Relaxed structures: Ca3Mg2Cu2As4

In Ca3Mg2Cu2As4, one Ca atom in 9 (9-fold site) was replaced by Sc or Bi. All runs used one cell of 33 atoms, in which the atoms and the lattice relaxed.

Sc substituting for Ca (9-fold site) in Ca3Mg2Cu2As4 (P-3m1), 1 in 9, spin-polarized, relaxed in PBEsol:
{"group": "P31m", "cell": {"a": 7.277, "c": 14.667}, "sites": [["As", "3c", 0, 0.3303, 0.8663], ["As", "3c", 0, 0.3364, 0.381], ["As", "3c", 0, 0.6666, 0.1286], ["As", "3c", 0, 0.6777, 0.6291], ["Ca", "1a", 0, 0, 0.2599], ["Ca", "1a", 0, 0, 0.9971], ["Ca", "2b", "1/3", "2/3", 0.26], ["Ca", "2b", "1/3", "2/3", 0.7403], ["Ca", "2b", "1/3", "2/3", 0.9973], ["Cu", "3c", 0, 0.3334, 0.1291], ["Cu", "3c", 0, 0.6687, 0.8586], ["Mg", "3c", 0, 0.3401, 0.5686], ["Mg", "3c", 0, 0.6715, 0.44], ["Sc", "1a", 0, 0, 0.7442]]}

Sc substituting for Ca (9-fold site) in Ca3Mg2Cu2As4 (P-3m1), 1 in 9, spin-polarized, relaxed in r2SCAN (second run):
{"group": "P31m", "cell": {"a": 7.306, "c": 14.934}, "sites": [["As", "3c", 0, 0.3319, 0.8661], ["As", "3c", 0, 0.3358, 0.3831], ["As", "3c", 0, 0.6666, 0.1298], ["As", "3c", 0, 0.6758, 0.6249], ["Ca", "1a", 0, 0, 0.2611], ["Ca", "1a", 0, 0, 0.9986], ["Ca", "2b", "1/3", "2/3", 0.2613], ["Ca", "2b", "1/3", "2/3", 0.7394], ["Ca", "2b", "1/3", "2/3", 0.9979], ["Cu", "3c", 0, 0.3334, 0.1302], ["Cu", "3c", 0, 0.671, 0.8594], ["Mg", "3c", 0, 0.3388, 0.5672], ["Mg", "3c", 0, 0.6705, 0.4399], ["Sc", "1a", 0, 0, 0.741]]}

Bi substituting for Ca (9-fold site) in Ca3Mg2Cu2As4 (P-3m1), 1 in 9, relaxed in r2SCAN:
{"group": "P31m", "cell": {"a": 7.318, "c": 15.286}, "sites": [["As", "3c", 0, 0.3333, 0.868], ["As", "3c", 0, 0.3379, 0.3841], ["As", "3c", 0, 0.6562, 0.1244], ["As", "3c", 0, 0.6685, 0.6205], ["Bi", "1a", 0, 0, 0.2487], ["Ca", "1a", 0, 0, 0.7392], ["Ca", "1a", 0, 0, 0.9957], ["Ca", "2b", "1/3", "2/3", 0.2643], ["Ca", "2b", "1/3", "2/3", 0.7393], ["Ca", "2b", "1/3", "2/3", 0.9963], ["Cu", "3c", 0, 0.3213, 0.1354], ["Cu", "3c", 0, 0.6666, 0.8685], ["Mg", "3c", 0, 0.3362, 0.5649], ["Mg", "3c", 0, 0.6725, 0.4399]]}

Bi substituting for Ca (9-fold site) in Ca3Mg2Cu2As4 (P-3m1), 1 in 9, relaxed in PBEsol:
{"group": "P31m", "cell": {"a": 7.279, "c": 15.063}, "sites": [["As", "3c", 0, 0.3317, 0.3772], ["As", "3c", 0, 0.3417, 0.8761], ["As", "3c", 0, 0.6633, 0.6197], ["As", "3c", 0, 0.6667, 0.1311], ["Bi", "1a", 0, 0, 0.7494], ["Ca", "1a", 0, 0, 0.0034], ["Ca", "1a", 0, 0, 0.2593], ["Ca", "2b", "1/3", "2/3", 0.0031], ["Ca", "2b", "1/3", "2/3", 0.2594], ["Ca", "2b", "1/3", "2/3", 0.7381], ["Cu", "3c", 0, 0.3333, 0.1307], ["Cu", "3c", 0, 0.6762, 0.8657], ["Mg", "3c", 0, 0.3283, 0.5603], ["Mg", "3c", 0, 0.6642, 0.4348]]}
